Relaxed structures from a DFT study of the W2N (fcc metal with ordered N in half of its octahedral holes)(001) / fcc Ir(111) junction

They can include metastable forms and reference structures, such as a clean host or a free molecule. Learned potentials proposed many of the starting structures, and made any amorphous part.

The stack (Ir75N25W50), relaxed in r2SCAN under constraints:
150
Lattice="9.6959 0 0 -0.1885 9.6922 0 0 0 33" pbc="T T F"
W 4.848 0 6.5
W 0.932 1.938 6.5
W 6.712 3.877 6.5
W 2.796 5.815 6.5
W 8.575 7.754 6.5
N 2.89 0.969 6.65
N 8.67 2.908 6.65
N 4.754 4.846 6.65
N 0.838 6.785 6.65
N 6.617 8.723 6.65
W 7.738 0.969 6.812
W 3.822 2.908 6.812
W -0.094 4.846 6.812
W 5.686 6.785 6.812
W 1.77 8.723 6.812
W 0 0 8.438
W 5.78 1.938 8.438
W 1.864 3.877 8.438
W 7.644 5.815 8.438
W 3.728 7.754 8.438
N 4.848 0 8.6
N 0.932 1.938 8.6
N 6.712 3.877 8.6
N 2.796 5.815 8.6
N 8.575 7.754 8.6
W 2.89 0.969 8.749
W 8.67 2.908 8.749
W 4.754 4.846 8.749
W 0.838 6.785 8.749
W 6.617 8.723 8.749
W 7.777 0.992 10.402
W 3.857 2.891 10.355
W 9.565 4.862 10.378
W 5.676 6.792 10.393
W 1.79 8.731 10.362
N 7.646 5.804 10.545
N 5.776 1.928 10.551
N 1.822 3.877 10.557
N 3.701 7.747 10.609
N -0.176 9.686 10.621
W 2.742 5.772 10.737
W 0.886 1.996 10.762
W 6.739 3.85 10.754
W 8.603 7.748 10.768
W 4.633 9.664 10.767
W 6.603 8.681 12.249
W 4.737 4.82 12.273
N 3.903 2.873 12.437
N 1.81 8.777 12.402
N 7.765 0.923 12.484
N 9.564 4.903 12.478
W 0.79 6.799 12.516
N 5.642 6.763 12.521
W 2.829 1.068 12.601
W 8.665 2.983 12.56
W 5.825 1.818 12.676
W 1.987 3.786 12.667
W 7.566 5.826 12.673
W 3.684 7.516 12.745
W 0.022 0.079 12.766
N 2.176 6.955 14.024
N 1.358 0.796 14.079
N 6.547 8.631 14.249
N 4.939 4.648 14.277
N 1.276 4.361 14.439
W 6.766 3.718 14.53
W 4.736 9.583 14.484
W 7.664 0.867 14.617
W 4.053 2.7 14.592
W 9.185 5.234 14.648
W 8.381 7.876 14.595
W 5.777 6.617 14.732
W 2.162 8.866 14.657
W 0.466 2.468 14.761
W 3.073 5.329 14.796
Ir 3.592 1.02 16.579
Ir 8.105 2.314 16.677
Ir 4.091 8.13 16.701
Ir 7.375 4.897 16.787
Ir 9.327 6.805 16.793
Ir 8.603 9.381 16.828
Ir 6.16 0.365 16.862
Ir 5.499 2.962 16.857
Ir 2.926 3.586 16.89
Ir 4.748 5.57 16.943
Ir 0.998 1.607 17.048
Ir 0.286 4.201 16.991
Ir 6.697 7.471 16.958
Ir 1.481 8.739 17.014
Ir 2.174 6.162 17.055
Ir 7.694 0.804 19.129
Ir 5.091 1.43 19.125
Ir 7.009 3.382 19.122
Ir 5.592 8.555 19.131
Ir 3.005 9.195 19.145
Ir 0.571 0.134 19.208
Ir 2.51 2.079 19.182
Ir 9.588 2.714 19.191
Ir 4.407 4.002 19.16
Ir 1.79 4.67 19.192
Ir 8.886 5.312 19.182
Ir 6.314 5.965 19.168
Ir 3.704 6.615 19.172
Ir 1.072 7.258 19.212
Ir 8.206 7.905 19.182
Ir 2.099 0.574 21.402
Ir 9.183 1.233 21.411
Ir 6.584 1.875 21.368
Ir 3.997 2.514 21.4
Ir 1.4 3.163 21.4
Ir 8.485 3.81 21.398
Ir 5.888 4.457 21.38
Ir 3.299 5.099 21.398
Ir 0.694 5.745 21.413
Ir 7.793 6.397 21.397
Ir 5.193 7.045 21.392
Ir 2.603 7.684 21.404
Ir -0.002 8.337 21.435
Ir 7.09 8.986 21.382
Ir 4.498 9.628 21.386
Ir 6.181 0.373 23.608
Ir 3.582 1.019 23.608
Ir 0.984 1.665 23.608
Ir 8.082 2.311 23.608
Ir 5.484 2.957 23.608
Ir 2.886 3.604 23.608
Ir 0.288 4.25 23.608
Ir 7.385 4.896 23.608
Ir 4.787 5.542 23.608
Ir 2.189 6.188 23.608
Ir 9.287 6.834 23.608
Ir 6.689 7.481 23.608
Ir 4.091 8.127 23.608
Ir 1.492 8.773 23.608
Ir 8.59 9.419 23.608
Ir 0.577 0.163 25.84
Ir 7.675 0.809 25.84
Ir 5.077 1.455 25.84
Ir 2.479 2.101 25.84
Ir 9.577 2.747 25.84
Ir 6.978 3.393 25.84
Ir 4.38 4.04 25.84
Ir 1.782 4.686 25.84
Ir 8.88 5.332 25.84
Ir 6.282 5.978 25.84
Ir 3.684 6.624 25.84
Ir 1.085 7.27 25.84
Ir 8.183 7.917 25.84
Ir 5.585 8.563 25.84
Ir 2.987 9.209 25.84

The stack (Ir75N25W50), relaxed in r2SCAN under constraints:
150
Lattice="9.6959 0 0 -0.1885 9.6922 0 0 0 33" pbc="T T F"
W 4.848 0 6.5
W 0.932 1.938 6.5
W 6.712 3.877 6.5
W 2.796 5.815 6.5
W 8.575 7.754 6.5
N 2.89 0.969 6.65
N 8.67 2.908 6.65
N 4.754 4.846 6.65
N 0.838 6.785 6.65
N 6.617 8.723 6.65
W 7.738 0.969 6.812
W 3.822 2.908 6.812
W -0.094 4.846 6.812
W 5.686 6.785 6.812
W 1.77 8.723 6.812
W 0 0 8.438
W 5.78 1.938 8.438
W 1.864 3.877 8.438
W 7.644 5.815 8.438
W 3.728 7.754 8.438
N 4.848 0 8.6
N 0.932 1.938 8.6
N 6.712 3.877 8.6
N 2.796 5.815 8.6
N 8.575 7.754 8.6
W 2.89 0.969 8.749
W 8.67 2.908 8.749
W 4.754 4.846 8.749
W 0.838 6.785 8.749
W 6.617 8.723 8.749
W 7.776 0.988 10.395
W 3.858 2.891 10.363
W 9.567 4.865 10.377
W 5.677 6.789 10.393
W 1.788 8.732 10.36
N 7.647 5.804 10.544
N 5.778 1.927 10.553
N 1.825 3.877 10.555
N 3.702 7.747 10.608
N -0.176 9.687 10.621
W 2.741 5.777 10.737
W 0.894 1.993 10.763
W 6.732 3.853 10.755
W 8.606 7.748 10.77
W 4.631 9.664 10.766
W 4.734 4.821 12.277
W 6.599 8.682 12.25
N 1.804 8.774 12.397
N 7.764 0.927 12.471
N 3.899 2.872 12.45
N 9.565 4.902 12.474
W 0.799 6.798 12.514
N 5.64 6.765 12.521
W 2.826 1.061 12.6
W 8.672 2.981 12.561
W 5.818 1.816 12.68
W 1.987 3.795 12.664
W 7.562 5.823 12.671
W 3.685 7.521 12.745
W 0.024 0.079 12.767
N 2.183 6.964 14.03
N 1.363 0.786 14.088
N 4.933 4.652 14.282
N 6.546 8.633 14.25
N 1.279 4.38 14.441
W 6.756 3.719 14.516
W 4.737 9.591 14.499
W 7.674 0.864 14.601
W 4.046 2.705 14.608
W 9.182 5.24 14.641
W 8.389 7.88 14.584
W 5.771 6.619 14.735
W 2.171 8.868 14.672
W 0.502 2.483 14.752
W 3.077 5.333 14.81
Ir 3.591 1.01 16.607
Ir 8.112 2.303 16.651
Ir 4.112 8.13 16.714
Ir 7.405 4.887 16.768
Ir 9.321 6.806 16.773
Ir 8.593 9.377 16.825
Ir 6.206 0.38 16.867
Ir 5.532 2.972 16.858
Ir 2.911 3.589 16.892
Ir 0.998 1.621 17.044
Ir 0.264 4.21 16.994
Ir 4.785 5.568 16.955
Ir 6.739 7.469 16.952
Ir 1.499 8.757 17.035
Ir 2.18 6.177 17.061
Ir 6.594 1.865 19.132
Ir 5.89 4.439 19.138
Ir 4.493 9.609 19.124
Ir 2.119 0.558 19.206
Ir 9.185 1.213 19.168
Ir 3.997 2.495 19.154
Ir 1.411 3.133 19.198
Ir 8.484 3.806 19.158
Ir 3.284 5.087 19.203
Ir 0.69 5.725 19.213
Ir 7.801 6.392 19.157
Ir 5.192 7.038 19.161
Ir 2.61 7.692 19.213
Ir -0.011 8.311 19.194
Ir 7.1 8.991 19.154
Ir 0.592 0.136 21.407
Ir 7.692 0.789 21.396
Ir 5.099 1.423 21.38
Ir 2.502 2.065 21.414
Ir 9.587 2.723 21.408
Ir 7.002 3.369 21.382
Ir 4.404 4.006 21.394
Ir 1.797 4.648 21.418
Ir 8.891 5.307 21.41
Ir 6.304 5.95 21.388
Ir 3.709 6.592 21.41
Ir 1.101 7.242 21.41
Ir 8.191 7.891 21.41
Ir 5.608 8.538 21.382
Ir 3.013 9.177 21.426
Ir 6.201 0.342 23.612
Ir 3.603 0.988 23.612
Ir 1.005 1.634 23.612
Ir 8.102 2.28 23.612
Ir 5.504 2.927 23.612
Ir 2.906 3.573 23.612
Ir 0.308 4.219 23.612
Ir 7.406 4.865 23.612
Ir 4.808 5.511 23.612
Ir 2.209 6.157 23.612
Ir 9.307 6.804 23.612
Ir 6.709 7.45 23.612
Ir 4.111 8.096 23.612
Ir 1.513 8.742 23.612
Ir 8.611 9.388 23.612
Ir 2.108 0.552 25.845
Ir 9.206 1.198 25.845
Ir 6.608 1.844 25.845
Ir 4.01 2.491 25.845
Ir 1.412 3.137 25.845
Ir 8.509 3.783 25.845
Ir 5.911 4.429 25.845
Ir 3.313 5.075 25.845
Ir 0.715 5.721 25.845
Ir 7.813 6.368 25.845
Ir 5.215 7.014 25.845
Ir 2.616 7.66 25.845
Ir 0.018 8.306 25.845
Ir 7.116 8.952 25.845
Ir 4.518 9.598 25.845

The stack (Ir75N25W50), relaxed in r2SCAN under constraints:
150
Lattice="9.6959 0 0 -0.1885 9.6922 0 0 0 33" pbc="T T F"
W 4.848 0 6.5
W 0.932 1.938 6.5
W 6.712 3.877 6.5
W 2.796 5.815 6.5
W 8.575 7.754 6.5
N 2.89 0.969 6.65
N 8.67 2.908 6.65
N 4.754 4.846 6.65
N 0.838 6.785 6.65
N 6.617 8.723 6.65
W 7.738 0.969 6.812
W 3.822 2.908 6.812
W -0.094 4.846 6.812
W 5.686 6.785 6.812
W 1.77 8.723 6.812
W 0 0 8.438
W 5.78 1.938 8.438
W 1.864 3.877 8.438
W 7.644 5.815 8.438
W 3.728 7.754 8.438
N 4.848 0 8.6
N 0.932 1.938 8.6
N 6.712 3.877 8.6
N 2.796 5.815 8.6
N 8.575 7.754 8.6
W 2.89 0.969 8.749
W 8.67 2.908 8.749
W 4.754 4.846 8.749
W 0.838 6.785 8.749
W 6.617 8.723 8.749
W 7.774 0.971 10.375
W 3.842 2.893 10.368
W 9.574 4.856 10.374
W 5.686 6.782 10.387
W 1.783 8.74 10.352
N 5.777 1.928 10.533
N 0.009 -0.001 10.632
N 1.853 3.868 10.596
N 7.658 5.798 10.557
N 3.703 7.746 10.593
W 6.722 3.848 10.743
W 0.914 1.997 10.756
W 2.741 5.773 10.753
W 8.601 7.755 10.777
W 4.634 9.672 10.753
W 6.598 8.692 12.231
W 4.742 4.781 12.274
N 1.79 8.769 12.386
N 7.791 0.926 12.46
W 2.861 1.058 12.46
N 3.838 2.895 12.471
W 8.65 2.944 12.54
N 9.563 4.909 12.451
N 5.674 6.752 12.502
W 5.861 1.839 12.649
W 0.908 6.788 12.577
W 1.729 3.95 12.749
W 7.584 5.796 12.694
W 3.727 7.563 12.721
W 0.063 0.121 12.774
N 1.439 0.905 14.019
N 2.253 7.079 14.065
N 6.591 8.599 14.228
N 4.953 4.645 14.261
W 6.822 3.771 14.519
W 8.418 7.838 14.549
W 4.778 9.558 14.473
W 7.663 0.837 14.6
W 4.249 2.558 14.644
N 2.468 3.476 14.631
W 9.37 5.179 14.561
W 0.374 2.454 14.744
W 5.72 6.612 14.7
W 2.216 8.984 14.655
W 3.106 5.454 14.782
Ir 3.598 0.948 16.637
Ir 8.1 2.264 16.668
Ir 9.329 6.753 16.731
Ir 4.117 8.074 16.664
Ir 2.864 3.521 16.814
Ir 7.39 4.848 16.802
Ir 8.61 9.329 16.804
Ir 6.182 0.312 16.85
Ir 5.515 2.912 16.858
Ir 0.289 4.159 16.887
Ir 4.766 5.526 16.941
Ir 6.708 7.409 16.93
Ir 0.992 1.554 17.033
Ir 2.158 6.115 16.997
Ir 1.493 8.684 16.986
Ir 7.7 0.752 19.113
Ir 5.102 1.376 19.113
Ir 2.518 2.031 19.134
Ir 7.022 3.333 19.117
Ir 4.399 3.949 19.108
Ir 6.315 5.913 19.147
Ir 3.7 6.565 19.141
Ir 5.596 8.5 19.106
Ir 3.006 9.139 19.132
Ir 0.572 0.074 19.183
Ir 9.593 2.662 19.163
Ir 1.786 4.621 19.152
Ir 8.89 5.26 19.151
Ir 1.075 7.201 19.191
Ir 8.212 7.853 19.153
Ir 6.59 1.826 21.345
Ir 2.106 0.53 21.37
Ir 9.19 1.179 21.387
Ir 4.001 2.466 21.368
Ir 1.407 3.111 21.372
Ir 8.496 3.76 21.373
Ir 5.893 4.406 21.356
Ir 3.305 5.046 21.37
Ir 0.703 5.689 21.384
Ir 7.797 6.347 21.374
Ir 5.198 6.992 21.367
Ir 2.606 7.631 21.376
Ir 0.003 8.286 21.409
Ir 7.095 8.934 21.356
Ir 4.505 9.578 21.359
Ir 6.184 0.321 23.581
Ir 3.586 0.967 23.581
Ir 0.988 1.613 23.581
Ir 8.086 2.259 23.581
Ir 5.488 2.906 23.581
Ir 2.89 3.552 23.581
Ir 0.292 4.198 23.581
Ir 7.389 4.844 23.581
Ir 4.791 5.49 23.581
Ir 2.193 6.136 23.581
Ir 9.291 6.782 23.581
Ir 6.693 7.429 23.581
Ir 4.095 8.075 23.581
Ir 1.496 8.721 23.581
Ir 8.594 9.367 23.581
Ir 0.581 0.111 25.814
Ir 7.679 0.757 25.814
Ir 5.081 1.403 25.814
Ir 2.483 2.049 25.814
Ir 9.581 2.695 25.814
Ir 6.982 3.342 25.814
Ir 4.384 3.988 25.814
Ir 1.786 4.634 25.814
Ir 8.884 5.28 25.814
Ir 6.286 5.926 25.814
Ir 3.688 6.572 25.814
Ir 1.089 7.218 25.814
Ir 8.187 7.865 25.814
Ir 5.589 8.511 25.814
Ir 2.991 9.157 25.814

The stack (Ir75N25W50), relaxed in r2SCAN under constraints:
150
Lattice="9.6959 0 0 -0.1885 9.6922 0 0 0 33" pbc="T T F"
W 4.848 0 6.5
W 0.932 1.938 6.5
W 6.712 3.877 6.5
W 2.796 5.815 6.5
W 8.575 7.754 6.5
N 2.89 0.969 6.65
N 8.67 2.908 6.65
N 4.754 4.846 6.65
N 0.838 6.785 6.65
N 6.617 8.723 6.65
W 7.738 0.969 6.812
W 3.822 2.908 6.812
W -0.094 4.846 6.812
W 5.686 6.785 6.812
W 1.77 8.723 6.812
W 0 0 8.438
W 5.78 1.938 8.438
W 1.864 3.877 8.438
W 7.644 5.815 8.438
W 3.728 7.754 8.438
N 4.848 0 8.6
N 0.932 1.938 8.6
N 6.712 3.877 8.6
N 2.796 5.815 8.6
N 8.575 7.754 8.6
W 2.89 0.969 8.749
W 8.67 2.908 8.749
W 4.754 4.846 8.749
W 0.838 6.785 8.749
W 6.617 8.723 8.749
W 7.744 0.957 10.411
W 3.825 2.907 10.365
W 9.599 4.843 10.41
W 5.689 6.802 10.351
W 1.769 8.724 10.387
N 5.772 1.952 10.581
N 1.871 3.883 10.56
N 7.62 5.815 10.623
N 3.738 7.743 10.584
N 9.502 9.687 10.586
W 0.952 1.931 10.731
W 6.718 3.854 10.739
W 8.525 7.755 10.741
W 4.692 9.678 10.731
W 2.8 5.822 10.756
W 2.895 0.993 12.272
W 8.666 2.882 12.284
W 0.859 6.793 12.254
W 6.575 8.734 12.305
N 3.862 2.919 12.444
N 5.695 6.836 12.406
N 7.763 0.951 12.526
N 9.593 4.839 12.528
N 1.779 8.723 12.507
W 4.811 4.807 12.58
W 1.872 3.927 12.698
W 3.691 7.741 12.732
W -0.133 9.68 12.745
W 5.827 1.884 12.755
W 7.633 5.68 12.77
N 6.202 5.107 14.082
N 2.906 1.031 14.273
N 8.783 2.818 14.309
N 0.855 6.797 14.266
N 6.538 8.662 14.31
W 0.961 1.993 14.413
W 2.683 5.884 14.474
W 4.77 0.135 14.608
W 3.77 2.946 14.572
W 5.525 6.873 14.617
W 8.727 7.628 14.588
W 7.886 0.606 14.698
W 6.918 3.393 14.732
W -0.019 4.833 14.718
W 1.896 8.826 14.699
Ir 4.204 4.871 16.461
Ir 3.566 7.464 16.555
Ir 0.42 1.018 16.743
Ir 4.97 2.301 16.784
Ir 2.333 2.916 16.834
Ir 3.048 0.311 16.932
Ir 1.647 5.526 16.881
Ir 8.74 6.195 16.852
Ir 0.915 8.125 16.938
Ir 8.058 8.79 16.907
Ir 7.547 1.713 16.952
Ir 9.47 3.641 16.997
Ir 6.14 6.824 17.003
Ir 5.466 9.419 16.997
Ir 6.827 4.277 17.053
Ir 1.946 1.452 19.108
Ir 3.85 3.398 19.093
Ir 3.165 5.981 19.126
Ir 2.46 8.556 19.142
Ir 7.144 0.173 19.205
Ir 4.561 0.813 19.169
Ir 9.039 2.079 19.177
Ir 6.426 2.767 19.205
Ir 1.261 4.034 19.169
Ir 8.357 4.691 19.201
Ir 5.724 5.336 19.211
Ir 0.557 6.612 19.159
Ir 7.651 7.277 19.202
Ir 5.043 7.905 19.172
Ir -0.15 9.206 19.165
Ir 8.645 0.59 21.419
Ir 6.037 1.249 21.41
Ir 3.436 1.886 21.377
Ir 0.849 2.528 21.393
Ir 7.948 3.175 21.408
Ir 5.329 3.831 21.41
Ir 2.749 4.471 21.368
Ir 0.158 5.114 21.411
Ir 7.247 5.765 21.409
Ir 4.638 6.415 21.413
Ir 2.048 7.058 21.373
Ir 9.156 7.703 21.412
Ir 6.547 8.351 21.405
Ir 3.943 8.994 21.394
Ir 1.352 9.642 21.379
Ir 3.035 0.389 23.609
Ir 0.437 1.035 23.609
Ir 7.535 1.681 23.609
Ir 4.937 2.328 23.609
Ir 2.338 2.974 23.609
Ir 9.436 3.62 23.609
Ir 6.838 4.266 23.609
Ir 4.24 4.912 23.609
Ir 1.642 5.558 23.609
Ir 8.74 6.204 23.609
Ir 6.141 6.851 23.609
Ir 3.543 7.497 23.609
Ir 0.945 8.143 23.609
Ir 8.043 8.789 23.609
Ir 5.445 9.435 23.609
Ir 7.128 0.179 25.841
Ir 4.53 0.825 25.841
Ir 1.932 1.471 25.841
Ir 9.029 2.117 25.841
Ir 6.431 2.764 25.841
Ir 3.833 3.41 25.841
Ir 1.235 4.056 25.841
Ir 8.333 4.702 25.841
Ir 5.734 5.348 25.841
Ir 3.136 5.994 25.841
Ir 0.538 6.64 25.841
Ir 7.636 7.287 25.841
Ir 5.038 7.933 25.841
Ir 2.44 8.579 25.841
Ir -0.158 9.225 25.841

The stack (Ir75N25W50), relaxed in r2SCAN under constraints:
150
Lattice="9.6959 0 0 -0.1885 9.6922 0 0 0 33" pbc="T T F"
W 4.848 0 6.5
W 0.932 1.938 6.5
W 6.712 3.877 6.5
W 2.796 5.815 6.5
W 8.575 7.754 6.5
N 2.89 0.969 6.65
N 8.67 2.908 6.65
N 4.754 4.846 6.65
N 0.838 6.785 6.65
N 6.617 8.723 6.65
W 7.738 0.969 6.812
W 3.822 2.908 6.812
W -0.094 4.846 6.812
W 5.686 6.785 6.812
W 1.77 8.723 6.812
W 0 0 8.438
W 5.78 1.938 8.438
W 1.864 3.877 8.438
W 7.644 5.815 8.438
W 3.728 7.754 8.438
N 4.848 0 8.6
N 0.932 1.938 8.6
N 6.712 3.877 8.6
N 2.796 5.815 8.6
N 8.575 7.754 8.6
W 2.89 0.969 8.749
W 8.67 2.908 8.749
W 4.754 4.846 8.749
W 0.838 6.785 8.749
W 6.617 8.723 8.749
W 7.744 0.99 10.397
W 3.83 2.906 10.368
W -0.065 4.846 10.42
W 5.701 6.788 10.351
W 1.761 8.733 10.399
N 5.76 1.95 10.6
N 1.892 3.871 10.578
N 7.624 5.803 10.556
N 3.728 7.749 10.552
N -0.183 9.684 10.573
W 4.787 0.01 10.741
W 2.754 5.885 10.742
W 8.6 7.73 10.744
W 0.978 1.906 10.772
W 6.726 3.846 10.765
W 8.688 2.881 12.258
W 0.856 6.793 12.325
W 6.594 8.712 12.269
N 3.894 3.03 12.411
N 5.691 6.802 12.444
N 7.731 0.964 12.519
N -0.066 4.834 12.532
N 1.774 8.738 12.498
W 2.855 0.922 12.635
W 4.578 5.05 12.644
W 9.645 0.014 12.722
W 5.757 1.756 12.721
W 1.842 3.851 12.702
W 7.697 5.727 12.687
W 3.754 7.865 12.709
N 4.271 1.249 14.037
N 3.081 4.683 14.066
N 8.622 2.866 14.263
N 0.946 6.749 14.321
N 6.755 8.581 14.272
W 6.821 3.812 14.474
W 8.623 7.648 14.454
W 0.71 2.029 14.583
W 4.196 3.133 14.637
W 5.864 6.658 14.582
W 7.722 0.828 14.741
W 9.597 4.861 14.713
W 1.517 8.87 14.657
W 4.929 9.354 14.806
W 3.045 6.497 14.887
Ir 5.344 4.849 16.533
Ir 6.051 2.275 16.634
Ir 1.575 0.926 16.724
Ir 0.848 3.528 16.823
Ir 7.947 4.222 16.845
Ir 7.27 6.812 16.829
Ir 4.652 7.448 16.828
Ir 9.172 8.713 16.757
Ir 4.109 0.326 17.032
Ir 8.686 1.609 16.956
Ir 3.444 2.901 17.011
Ir 0.109 6.092 16.989
Ir 2.044 8.051 17.025
Ir 6.556 9.413 16.977
Ir 2.724 5.451 17.098
Ir 6.414 3.752 19.111
Ir 5.74 6.334 19.131
Ir 0.042 0.534 19.174
Ir 7.133 1.184 19.19
Ir 4.539 1.824 19.213
Ir 1.913 2.441 19.216
Ir 9.026 3.129 19.179
Ir 3.846 4.38 19.235
Ir 1.208 5.04 19.237
Ir 8.319 5.702 19.188
Ir 0.532 7.658 19.214
Ir 7.637 8.276 19.158
Ir 5.019 8.918 19.213
Ir 2.424 9.559 19.244
Ir 3.157 6.956 19.257
Ir 4.123 0.311 21.449
Ir 1.516 0.95 21.437
Ir 8.612 1.601 21.426
Ir 6.025 2.248 21.424
Ir 3.428 2.892 21.45
Ir 0.819 3.537 21.439
Ir 7.911 4.186 21.422
Ir 5.335 4.834 21.414
Ir 0.121 6.126 21.445
Ir 7.22 6.769 21.421
Ir 4.632 7.415 21.439
Ir 9.122 8.708 21.427
Ir 6.528 9.352 21.432
Ir 2.728 5.473 21.456
Ir 2.03 8.057 21.457
Ir 8.21 0.1 23.64
Ir 5.612 0.746 23.64
Ir 3.014 1.392 23.64
Ir 0.416 2.039 23.64
Ir 7.514 2.685 23.64
Ir 4.916 3.331 23.64
Ir 2.318 3.977 23.64
Ir 9.415 4.623 23.64
Ir 6.817 5.269 23.64
Ir 4.219 5.916 23.64
Ir 1.621 6.562 23.64
Ir 8.719 7.208 23.64
Ir 6.12 7.854 23.64
Ir 3.522 8.5 23.64
Ir 0.924 9.146 23.64
Ir 0.009 0.536 25.872
Ir 7.107 1.182 25.872
Ir 4.509 1.828 25.872
Ir 1.911 2.475 25.872
Ir 9.008 3.121 25.872
Ir 6.41 3.767 25.872
Ir 3.812 4.413 25.872
Ir 1.214 5.059 25.872
Ir 8.312 5.705 25.872
Ir 5.714 6.351 25.872
Ir 3.115 6.998 25.872
Ir 0.517 7.644 25.872
Ir 7.615 8.29 25.872
Ir 5.017 8.936 25.872
Ir 2.419 9.582 25.872

The stack (Ir75N25W50), relaxed in r2SCAN under constraints:
150
Lattice="9.6959 0 0 -0.1885 9.6922 0 0 0 33" pbc="T T F"
W 4.848 0 6.5
W 0.932 1.938 6.5
W 6.712 3.877 6.5
W 2.796 5.815 6.5
W 8.575 7.754 6.5
N 2.89 0.969 6.65
N 8.67 2.908 6.65
N 4.754 4.846 6.65
N 0.838 6.785 6.65
N 6.617 8.723 6.65
W 7.738 0.969 6.812
W 3.822 2.908 6.812
W -0.094 4.846 6.812
W 5.686 6.785 6.812
W 1.77 8.723 6.812
W 0 0 8.438
W 5.78 1.938 8.438
W 1.864 3.877 8.438
W 7.644 5.815 8.438
W 3.728 7.754 8.438
N 4.848 0 8.6
N 0.932 1.938 8.6
N 6.712 3.877 8.6
N 2.796 5.815 8.6
N 8.575 7.754 8.6
W 2.89 0.969 8.749
W 8.67 2.908 8.749
W 4.754 4.846 8.749
W 0.838 6.785 8.749
W 6.617 8.723 8.749
W 7.74 0.985 10.386
W 3.848 2.869 10.421
W 9.568 4.84 10.426
W 5.668 6.769 10.408
W 1.789 8.768 10.385
N 9.679 0.001 10.493
N 5.783 1.938 10.546
N 1.875 3.874 10.531
N 7.623 5.792 10.574
N 3.726 7.755 10.586
W 0.931 1.958 10.748
W 8.549 7.753 10.742
W 6.718 3.868 10.795
W 2.781 5.776 10.777
W 4.673 9.689 10.784
W 0.842 6.871 12.264
W 6.617 8.731 12.265
N 7.837 0.94 12.476
N 4.046 2.756 12.493
N 9.555 4.933 12.548
N 5.74 6.819 12.495
N 1.779 8.759 12.464
W 0.163 0.128 12.572
W 2.816 1.028 12.624
W 1.618 3.86 12.625
W 5.957 1.968 12.689
W 8.635 2.886 12.686
W 4.613 4.702 12.734
W 7.57 5.714 12.742
W 3.68 7.666 12.738
N 2.243 2.553 14.117
N 3.824 6.075 14.09
N 0.457 7.051 14.207
N 6.627 8.642 14.282
N 9.327 0.092 14.501
W 6.73 3.989 14.617
W 7.404 0.991 14.747
W 4.283 2.267 14.673
W 9.555 5.07 14.707
W 5.695 6.699 14.656
W 4.723 9.363 14.667
W 0.441 1.953 14.767
W 2.775 4.478 14.946
W 8.465 7.857 14.873
W 2.23 7.109 14.974
Ir 6.006 2.567 16.748
Ir 0.811 3.835 16.844
Ir 7.914 4.499 16.841
Ir 5.309 5.155 16.798
Ir 4.042 0.666 16.874
Ir 4.572 7.762 16.861
Ir 6.628 0.005 17.042
Ir 8.568 1.895 16.968
Ir 0.075 6.436 16.959
Ir 7.138 7.08 16.97
Ir 1.477 1.246 17.088
Ir 3.422 3.194 17.09
Ir 1.995 8.45 17.064
Ir 9.084 9.004 17.12
Ir 2.712 5.812 17.152
Ir 5.569 1.07 19.245
Ir 7.485 3.021 19.237
Ir 4.896 3.65 19.248
Ir 6.782 5.572 19.22
Ir 6.074 8.158 19.247
Ir 8.165 0.435 19.272
Ir 2.976 1.723 19.307
Ir 0.386 2.376 19.26
Ir 2.271 4.295 19.306
Ir 9.387 4.947 19.255
Ir 4.195 6.239 19.253
Ir 1.57 6.893 19.298
Ir 8.681 7.536 19.283
Ir 3.483 8.834 19.277
Ir 0.88 9.476 19.327
Ir 2.575 0.213 21.518
Ir 9.658 0.868 21.515
Ir 7.064 1.512 21.486
Ir 4.48 2.147 21.499
Ir 1.876 2.801 21.519
Ir 8.972 3.451 21.484
Ir 6.374 4.086 21.488
Ir 3.786 4.732 21.498
Ir 1.182 5.392 21.506
Ir 8.269 6.027 21.471
Ir 5.68 6.666 21.495
Ir 3.089 7.318 21.501
Ir 0.48 7.971 21.517
Ir 7.567 8.612 21.493
Ir 4.982 9.257 21.491
Ir 6.663 0.005 23.709
Ir 4.065 0.652 23.709
Ir 1.467 1.298 23.709
Ir 8.565 1.944 23.709
Ir 5.967 2.59 23.709
Ir 3.368 3.236 23.709
Ir 0.77 3.882 23.709
Ir 7.868 4.528 23.709
Ir 5.27 5.175 23.709
Ir 2.672 5.821 23.709
Ir 0.074 6.467 23.709
Ir 7.171 7.113 23.709
Ir 4.573 7.759 23.709
Ir 1.975 8.405 23.709
Ir 9.073 9.052 23.709
Ir 8.158 0.441 25.941
Ir 5.56 1.088 25.941
Ir 2.962 1.734 25.941
Ir 0.363 2.38 25.941
Ir 7.461 3.026 25.941
Ir 4.863 3.672 25.941
Ir 2.265 4.318 25.941
Ir 9.363 4.964 25.941
Ir 6.764 5.611 25.941
Ir 4.166 6.257 25.941
Ir 1.568 6.903 25.941
Ir 8.666 7.549 25.941
Ir 6.068 8.195 25.941
Ir 3.47 8.841 25.941
Ir 0.872 9.488 25.941
